Relaxed surfaces of GeSeSnS (Pmn21)

Miller indices refer to the conventional cell with roughly a = 4.0 Å, b = 11.1 Å, c = 4.4 Å. A slab's termination, or an adsorbate's site, needn't be the most stable one. Unless it was free, the lattice is the bulk crystal's, which may come from another functional.

A (001) slab (6 Ge, 6 S, 6 Se and 6 Sn atoms), relaxed in r2SCAN+rVV10 with the first 10 atoms held:
24
Lattice="3.8676 0 0 0 11.0853 0 0 0 28.9489" pbc="T T F"
Sn 1.934 7.016 11.63
Ge 1.934 1.377 12.829
S 0 6.646 13.376
Se 1.934 9.961 13.397
Sn 0 4.069 13.875
Ge 0 9.708 15.074
Se 0 1.124 15.642
S 1.934 4.439 15.621
Sn 1.934 7.016 16.12
Ge 1.934 1.377 17.319
Sn 1.934 7.647 7.552
Se 1.934 10.043 8.861
S 0 6.68 8.994
Sn 0 3.975 9.423
Ge 0 9.689 10.524
Se 0 1.109 11.134
S 1.934 4.382 11.097
S 0 6.654 17.858
Se 1.934 9.933 17.881
Sn 0 4.083 18.268
Ge 0 9.751 19.566
Se 0 1.221 19.864
S 1.934 4.335 20.061
Ge 1.934 2.29 21.218

A (021) slab (6 Ge, 6 S, 6 Se and 6 Sn atoms), relaxed in r2SCAN+rVV10 with the first 8 atoms held:
24
Lattice="3.8676 0 0 0 14.266 0 0 0 23.3283" pbc="T T F"
Se 1.934 9.203 10.629
Se 0 12.362 10.958
Sn 1.934 5.802 11.109
Sn 0 2.099 11.22
Ge 0 10.062 12.091
Ge 1.934 13.615 12.102
S 1.934 3.486 12.344
S 0 6.613 12.699
Se 1.934 6.351 7.09
Se 0 9.428 7.415
Sn 1.934 3.576 7.6
Sn 0 13.417 8.289
Ge 0 7.113 8.568
Ge 1.934 10.631 8.555
S 1.934 0.716 8.93
S 0 3.956 9.31
Se 1.934 11.829 13.911
Se 0 0.91 14.22
Sn 1.934 8.688 14.551
Ge 1.934 2.476 14.657
Sn 0 5.139 14.83
Ge 0 11.987 15.622
S 1.934 6.467 15.93
S 0 9.642 16.061

A (031) slab (8 Ge, 8 S, 8 Se and 8 Sn atoms), relaxed in r2SCAN+rVV10 with the first 12 atoms held:
32
Lattice="3.8676 0 0 0 17.4445 0 0 0 25.9723" pbc="T T F"
Ge 1.934 2.231 10.863
Sn 1.934 11.822 11.453
Ge 0 16.191 11.564
Sn 0 8.215 12.303
Se 0 4.241 12.846
S 0 12.934 12.849
S 1.934 9.799 13.126
Se 1.934 1.079 13.155
Ge 1.934 5.697 13.717
Sn 1.934 15.288 14.306
Ge 0 2.214 14.417
Sn 0 11.682 15.156
Se 0 14.634 7.148
Se 1.934 11.566 7.42
Ge 1.934 16.075 8.008
Sn 1.934 8.977 8.45
Ge 0 12.625 8.709
Se 0 0.815 9.967
Sn 0 4.803 10.027
S 0 9.654 10.07
Se 1.934 15.04 10.34
S 1.934 6.444 10.367
Se 0 7.581 15.472
Ge 1.934 9.187 15.595
S 0 16.329 15.72
Se 1.934 4.287 15.827
S 1.934 13.206 15.977
Sn 1.934 1.295 17.078
Ge 0 4.755 17.486
Sn 0 15.288 18.13
S 0 2.556 18.357
S 1.934 16.886 18.853
